Relaxed structures: Im-3m Na(110) on Pm-3m PdCu3(110)

3 cells of Na(110) on 2 of PdCu3(110), with [1-1-1] along [001]; the film is strained by +1.2% and +1.2% in the plane and −0.7% along its normal. The learned potential PET-MAD placed the film on the substrate, for up to three pairs of terminations. DFT then relaxed up to 6 Å on each side of the interface, with the rest of the substrate held and the rest of the film rigid, and the same atoms of each slab alone.

The interface (Cu30Na12Pd10), relaxed in r2SCAN+rVV10:
52
Lattice="3.6652 0 0 0 10.3669 0 0 0 35.84" pbc="T T F"
Cu 1.831 1.351 6.875
Cu 1.831 3.83 6.876
Cu 1.831 6.534 6.875
Cu 1.831 9.013 6.876
Pd 3.664 -0.001 7.979
Cu 3.664 2.591 7.996
Pd 3.664 5.183 7.979
Cu 3.664 7.775 7.996
Cu 1.833 1.292 9.335
Cu 1.832 3.892 9.336
Cu 1.833 6.476 9.335
Cu 1.832 9.075 9.336
Cu 0 0 10.595
Pd 0.001 2.591 10.606
Cu 0 5.183 10.595
Pd 0.001 7.775 10.606
Cu 1.833 1.296 11.876
Cu 1.833 3.888 11.876
Cu 1.833 6.479 11.876
Cu 1.833 9.071 11.876
Pd 0 0 13.172
Cu 0 2.592 13.172
Pd 0 5.183 13.172
Cu 0 7.775 13.172
Cu 1.833 9.076 14.442
Cu 1.832 1.303 14.461
Cu 1.833 3.893 14.473
Cu 1.833 6.46 14.454
Cu 3.665 0.004 15.726
Pd 3.665 2.598 15.748
Pd 0 7.765 15.686
Cu 0.001 5.176 15.78
Cu 1.835 6.463 17.045
Cu 1.832 9.067 17.01
Cu 1.831 1.297 17.063
Cu 1.833 3.895 17.097
Cu 0.005 7.793 18.153
Cu 3.664 2.565 18.274
Pd 3.66 10.331 18.269
Pd 0.003 5.218 18.385
Na 1.851 7.189 20.119
Na 1.838 3.849 20.203
Na 1.809 0.56 20.252
Na 0.263 5.611 23.064
Na 3.424 2.079 23.157
Na 1.882 9.014 23.248
Na 0.65 0.375 26.06
Na 1.872 3.83 26.06
Na 3.094 7.286 26.06
Na 3.094 2.106 28.993
Na 0.65 5.562 28.993
Na 1.872 9.018 28.993

The strained slab of Im-3m Na(110) alone (Na12), relaxed in r2SCAN+rVV10:
12
Lattice="3.6652 0 0 0 10.3669 0 0 0 22.4" pbc="T T F"
Na 0.657 0.351 6.87
Na 1.87 3.813 6.894
Na 3.082 7.261 6.868
Na 3.112 2.081 9.689
Na 0.632 5.552 9.693
Na 1.88 9.001 9.694
Na 0.649 0.371 12.655
Na 1.87 3.826 12.655
Na 3.092 7.282 12.655
Na 3.092 2.102 15.589
Na 0.649 5.558 15.589
Na 1.871 9.014 15.589

The interface (Cu30Na12Pd10), relaxed in r2SCAN+rVV10:
52
Lattice="3.6652 0 0 0 10.3669 0 0 0 35.84" pbc="T T F"
Pd 3.665 2.589 6.871
Cu 0 5.181 6.944
Pd 3.665 7.773 6.871
Cu 0 10.364 6.944
Cu 1.832 1.3 8.117
Cu 1.833 3.884 8.114
Cu 1.832 6.484 8.117
Cu 1.833 9.067 8.114
Pd 0 0 9.438
Cu 3.663 2.591 9.418
Pd 0 5.183 9.438
Cu 3.663 7.775 9.418
Cu 1.832 1.299 10.712
Cu 1.832 3.886 10.714
Cu 1.832 6.482 10.712
Cu 1.832 9.07 10.714
Cu 0 0 11.983
Pd 0 2.592 11.983
Cu 0 5.183 11.983
Pd 0 7.775 11.983
Cu 1.833 1.296 13.279
Cu 1.833 3.888 13.279
Cu 1.833 6.479 13.279
Cu 1.833 9.071 13.279
Pd 3.665 0 14.578
Cu 0 2.585 14.566
Pd 3.665 5.184 14.554
Cu 3.664 7.782 14.568
Cu 1.832 1.294 15.844
Cu 1.833 3.868 15.794
Cu 1.832 6.5 15.798
Cu 1.831 9.073 15.846
Cu 0.003 5.184 17.133
Cu 3.661 0.002 17.196
Pd 0.001 2.584 17.174
Pd 3.662 7.785 17.179
Cu 1.841 3.973 18.22
Cu 1.831 6.388 18.227
Cu 1.828 1.27 18.335
Cu 1.825 9.11 18.339
Na 0.048 3.392 20.209
Na 3.659 7.08 20.19
Na 3.616 0.045 20.265
Na 1.859 1.782 23.137
Na 2.655 5.253 23.135
Na 1.129 8.675 23.181
Na 3.096 0.046 26.067
Na 0.653 3.501 26.067
Na 1.875 6.957 26.067
Na 1.875 1.778 29
Na 3.097 5.233 29
Na 0.653 8.689 29
